Relaxed surfaces of Pm4Si3 (I-43d)

Miller indices refer to the conventional cell with roughly a = 9.0 Å. A slab's termination, or an adsorbate's site, needn't be the most stable one. Unless it was free, the lattice is the bulk crystal's, which may come from another functional.

A (100) slab (24 Pm and 18 Si atoms), relaxed in r2SCAN:
42
Lattice="9.0531 0 0 0 9.0531 0 0 0 29.0596" pbc="T T F"
Pm 7.738 4.773 7.889
Pm 1.08 0.654 8.501
Si 8.918 7.146 8.979
Si 0.727 3.45 9.227
Pm 2.624 6.07 9.411
Pm 6.099 7.396 9.606
Si 3.573 8.986 9.834
Si 5.649 4.529 9.882
Pm 6.546 1.702 10.523
Pm 3.214 2.804 10.758
Si 0.324 2.14 11.216
Pm 8.589 5.029 11.547
Pm 0.671 8.355 11.734
Si 2.373 5.671 12.252
Si 6.866 7.933 12.308
Pm 4.014 8.47 12.815
Pm 5.277 5.136 12.877
Si 4.651 2.257 13.397
Pm 7.496 1.681 13.905
Pm 1.788 2.85 13.97
Si 1.228 0 14.53
Si 8.024 4.527 14.53
Pm 1.788 6.203 15.09
Pm 7.496 7.372 15.155
Si 4.651 6.796 15.662
Pm 4.014 0.583 16.244
Pm 5.277 3.917 16.183
Si 6.866 1.12 16.752
Si 2.373 3.382 16.808
Pm 0.671 0.698 17.326
Pm 8.589 4.024 17.512
Si 0.324 6.913 17.844
Pm 3.214 6.249 18.302
Pm 6.546 7.351 18.537
Si 3.573 0.067 19.226
Si 5.649 4.524 19.178
Pm 6.099 1.657 19.454
Pm 2.624 2.984 19.648
Si 0.727 5.603 19.833
Si 8.918 1.908 20.081
Pm 1.08 8.399 20.559
Pm 7.738 4.28 21.171

A (100) slab (24 Pm and 18 Si atoms), relaxed in r2SCAN with the first 17 atoms held:
42
Lattice="9.0531 0 0 0 9.0531 0 0 0 28.5207" pbc="T T F"
Pm 0.593 0.593 11.728
Pm 8.46 3.934 11.728
Si 0 6.79 12.267
Pm 2.856 6.197 12.805
Pm 6.197 7.383 12.805
Si 3.395 0 13.398
Si 5.658 4.527 13.398
Pm 6.197 1.671 13.991
Pm 2.856 2.856 13.991
Si 0 2.263 14.53
Pm 8.46 5.119 15.069
Pm 0.593 8.46 15.069
Si 2.263 5.658 15.661
Si 6.79 7.921 15.661
Pm 5.119 5.119 16.254
Pm 3.934 8.46 16.254
Si 4.527 2.263 16.793
Si 4.527 2.263 8.055
Pm 7.348 1.849 8.388
Pm 1.705 2.678 8.388
Si 8.321 4.529 8.877
Si 0.732 9.05 8.877
Pm 1.707 6.261 9.486
Pm 7.346 7.319 9.486
Si 4.527 6.79 10.275
Pm 3.94 0.568 10.435
Pm 5.113 3.959 10.435
Si 6.776 1.112 11.174
Si 2.277 3.414 11.174
Pm 7.401 1.73 17.278
Pm 1.652 2.797 17.278
Si 7.965 4.615 17.958
Si 1.088 8.964 17.958
Pm 1.728 6.142 18.51
Pm 7.325 7.438 18.51
Si 4.527 6.79 18.89
Pm 4.04 0.603 19.489
Pm 5.013 3.923 19.489
Si 6.871 1.526 20.184
Si 2.182 3.001 20.184
Pm 0.497 0.617 20.633
Pm 8.556 3.91 20.633

A (211) slab (24 Pm and 18 Si atoms), relaxed in r2SCAN with the first 18 atoms held:
42
Lattice="7.8402 0 0 0 12.803 0 0 0 26.1717" pbc="T T F"
Pm 3.578 0 11.04
Pm 7.498 6.401 11.04
Pm 4.885 8.764 11.436
Pm 0.964 10.441 11.436
Pm 2.333 3.201 11.92
Pm 6.253 3.201 11.92
Si 0.653 0.8 12.382
Si 4.573 5.601 12.382
Pm 2.271 7.24 13.284
Si 7.187 8.802 13.306
Si 3.267 10.402 13.306
Pm 6.191 11.965 13.284
Si 4.573 1.6 13.768
Si 0.653 4.801 13.768
Pm 2.271 0 14.736
Pm 6.191 6.401 14.736
Pm 7.498 2.362 15.132
Pm 3.578 4.039 15.132
Pm 2.404 1.974 7.959
Pm 6.324 4.428 7.959
Pm 7.671 9.472 8.378
Pm 3.751 9.733 8.378
Si 5.687 7.259 8.621
Si 1.767 11.946 8.621
Si 4.625 2.604 9.531
Si 0.705 3.797 9.531
Pm 7.362 0.761 9.647
Pm 3.442 5.641 9.647
Si 1.915 8.093 10.021
Si 5.835 11.112 10.021
Pm 1.042 9.561 15.857
Pm 4.962 9.644 15.857
Si 3.216 7.07 16.039
Si 7.136 12.135 16.039
Si 2.035 2.398 16.929
Si 5.955 4.004 16.929
Pm 4.739 1 17.029
Pm 0.819 5.402 17.029
Si 7.037 7.821 17.293
Si 3.117 11.383 17.293
Pm 0.97 0.096 18.208
Pm 4.89 6.306 18.208

A (310) slab (32 Pm and 24 Si atoms), relaxed in r2SCAN with the first 24 atoms held:
56
Lattice="9.0531 0 0 -4.5265 14.3142 0 0 0 26.1986" pbc="T T F"
Pm 3.934 6.782 10.927
Pm 1.671 13.939 10.927
Pm 3.934 3.238 10.995
Si 1.132 5.01 10.961
Pm -2.856 10.395 10.995
Si 6.79 2.505 11.319
Pm 0.593 7.907 11.302
Si 4.527 13.241 11.319
Pm -1.671 13.564 12.051
Si 3.395 9.304 12.392
Pm 7.383 5.044 12.733
Si 2.263 1.789 13.466
Si 4.527 5.368 13.466
Pm 0.593 10.702 13.483
Pm 8.46 1.057 13.789
Pm 6.197 8.214 13.789
Si 1.132 13.598 13.824
Pm 1.671 4.669 13.858
Pm 3.934 11.826 13.858
Pm 5.119 2.181 14.164
Si 0 7.515 14.181
Si -2.263 11.093 14.181
Pm 2.856 7.839 14.914
Si -1.132 3.579 15.255
Si -0.212 2.664 7.895
Pm 4.961 7.853 7.873
Si 2.17 13.29 8.037
Pm 5.997 1.853 8.133
Pm 1.887 5.005 8.147
Si -3.146 10.762 8.086
Pm -0.605 12.601 8.207
Pm -0.648 9.121 8.378
Pm -4.069 13.74 8.381
Si 4.722 4.829 8.552
Si 2.15 7.998 8.572
Pm -1.514 4.896 9.244
Si 3.329 0.739 9.507
Pm 2.847 10.755 9.618
Si -2.24 7.55 10.46
Pm 0.57 2.09 10.608
Si 0.036 11.07 10.625
Pm -1.655 13.672 15.58
Pm 5.028 4.941 16.349
Pm 1.765 2.537 16.547
Si 2.445 10.264 16.464
Si 4.461 14.131 16.507
Pm -0.596 6.072 16.579
Pm -0.526 9.568 16.591
Pm 1.605 13.127 16.765
Si 5.856 7.846 16.868
Si 4.628 1.721 16.986
Si 2.224 5.564 16.985
Pm 5.32 11.039 17.022
Pm 7.363 2.027 17.586
Si -1.046 12.021 17.789
Pm 3.3 7.97 18.202

A (321) slab (40 Pm and 30 Si atoms), relaxed in r2SCAN with the first 29 atoms held:
70
Lattice="7.8402 0 0 -2.6134 19.5569 0 0 0 28.845" pbc="T T F"
Si 0.653 14.493 11.989
Pm 4.885 6.253 12.262
Pm 3.578 16.031 12.262
Si 4.573 2.968 12.593
Pm 0.964 7.899 12.579
Pm 3.578 10.294 12.637
Si 1.96 18.335 13.198
Si 0.653 1.921 13.803
Pm 2.271 4.407 13.789
Pm -0.342 16.58 13.846
Si -0.653 5.937 14.106
Si 0.653 10.826 14.106
Pm -1.587 13.271 14.106
Pm 2.333 13.271 14.106
Si 3.267 7.508 14.408
Pm 6.191 9.047 14.682
Pm 4.885 18.825 14.682
Pm 3.578 0.915 14.999
Si 4.573 15.541 15.013
Pm 6.191 3.309 15.056
Si 4.573 11.35 15.618
Si 0.653 14.493 16.223
Pm 2.271 16.979 16.208
Pm 2.271 9.596 16.266
Si 3.267 3.842 16.525
Pm 1.027 6.286 16.525
Pm 4.947 6.286 16.525
Si -0.653 18.509 16.525
Si 5.88 0.524 16.828
Pm 6.32 2.642 8.071
Pm 4.693 18.504 8.998
Si 5.66 5.319 9.231
Si 3.441 15.857 9.175
Si 4.657 0.542 9.274
Pm -0.17 7.541 9.404
Pm 3.741 7.796 9.454
Si 0.596 1.803 9.632
Pm 3.409 3.467 9.879
Pm 2.431 13.21 9.938
Si 1.774 9.9 10.103
Pm -1.757 14.917 10.241
Pm 1.133 17.357 10.284
Si 1.954 5.858 10.77
Si 5.868 8.823 11.347
Pm -0.349 4.064 11.395
Pm -0.427 11.315 11.414
Si -1.853 17.695 11.53
Pm 2.319 0.666 11.666
Pm 6.261 0.742 11.721
Si 4.592 12.973 11.768
Pm 0.949 2.009 17.043
Pm -0.318 11.806 17.043
Si -0.724 8.701 17.395
Pm 3.611 13.5 17.399
Pm -1.635 15.847 17.414
Si 7.168 4.384 17.918
Pm 4.927 2.624 18.579
Si 3.037 7.466 18.564
Pm 4.729 10.083 18.643
Si 2.066 11.495 18.843
Si 3.268 16.334 18.908
Pm 1.063 18.655 18.958
Pm 5.183 18.749 19.008
Si 5.98 13.043 19.159
Pm 1.932 4.556 19.272
Pm 0.837 14.416 19.473
Si 2.314 1.61 19.597
Pm 0.944 9.011 19.659
Si -0.781 16.78 20.198
Pm 4.942 15.081 20.83

A (332) slab (48 Pm and 36 Si atoms), relaxed in r2SCAN with the first 32 atoms held:
84
Lattice="12.803 0 0 0 15.0128 0 0 0 28.3245" pbc="T T F"
Pm 9.602 1.576 12.313
Pm 3.201 9.082 12.313
Pm 2.362 0.146 12.565
Pm 10.441 7.653 12.565
Si 11.203 4.436 12.818
Si 1.6 11.942 12.818
Pm 6.401 6.32 12.864
Pm 6.401 13.827 12.864
Si 2.401 3.071 13.059
Si 10.402 10.577 13.059
Si 12.003 0.341 13.542
Pm 5.563 2.193 13.53
Si 0.8 7.848 13.542
Pm 7.24 9.7 13.53
Pm 3.201 5.67 14.243
Pm 9.602 13.177 14.243
Pm 8.764 4.241 14.495
Pm 4.039 11.747 14.495
Si 8.002 1.024 14.748
Si 4.801 8.53 14.748
Pm 0 2.908 14.794
Pm 0 10.415 14.794
Si 8.802 7.165 14.989
Si 4.001 14.672 14.989
Si 5.601 4.436 15.472
Pm 11.965 6.288 15.46
Si 7.202 11.942 15.472
Pm 0.838 13.794 15.46
Pm 3.201 2.258 16.173
Pm 9.602 9.765 16.173
Pm 10.441 0.829 16.426
Pm 2.362 8.335 16.426
Pm 12.03 4.428 8.046
Pm 0.773 11.935 8.046
Pm 2.821 1.078 8.594
Pm 9.982 8.584 8.594
Pm 2.14 7.007 8.861
Pm 10.663 14.514 8.861
Si 1.779 3.813 9.003
Si 11.024 11.32 9.003
Si 10.238 2.407 9.2
Si 2.565 9.913 9.2
Si 12.002 6.929 9.637
Si 0.801 14.436 9.637
Pm 7.338 1.414 9.797
Pm 5.465 8.92 9.797
Pm 9.49 4.992 10.477
Pm 3.313 12.498 10.477
Si 4.688 0.517 10.735
Pm 4.155 3.683 10.733
Si 8.115 8.024 10.735
Pm 8.647 11.19 10.733
Pm 12.78 2.171 10.972
Pm 0.023 9.677 10.972
Si 3.992 6.579 11.077
Si 8.811 14.085 11.077
Si 7.183 3.688 11.643
Si 5.62 11.194 11.643
Pm 0.855 5.537 11.687
Pm 11.948 13.044 11.687
Si 1.688 5.005 16.645
Si 11.115 12.512 16.645
Pm 6.403 7.065 16.667
Pm 6.4 14.571 16.667
Si 10.474 3.896 16.869
Si 2.329 11.403 16.869
Si 0.713 1.026 17.242
Si 12.089 8.532 17.242
Pm 7.411 2.956 17.566
Pm 5.392 10.462 17.566
Pm 9.596 6.62 18.141
Pm 3.207 14.127 18.141
Pm 0.04 3.5 18.411
Pm 4.227 4.915 18.405
Pm 12.763 11.006 18.411
Pm 8.576 12.422 18.405
Si 4.783 1.735 18.511
Si 8.02 9.241 18.511
Si 8.62 0.332 18.631
Si 4.183 7.838 18.631
Si 7.143 5.38 19.151
Si 5.66 12.886 19.151
Pm 6.415 0.304 20.332
Pm 6.388 7.81 20.332
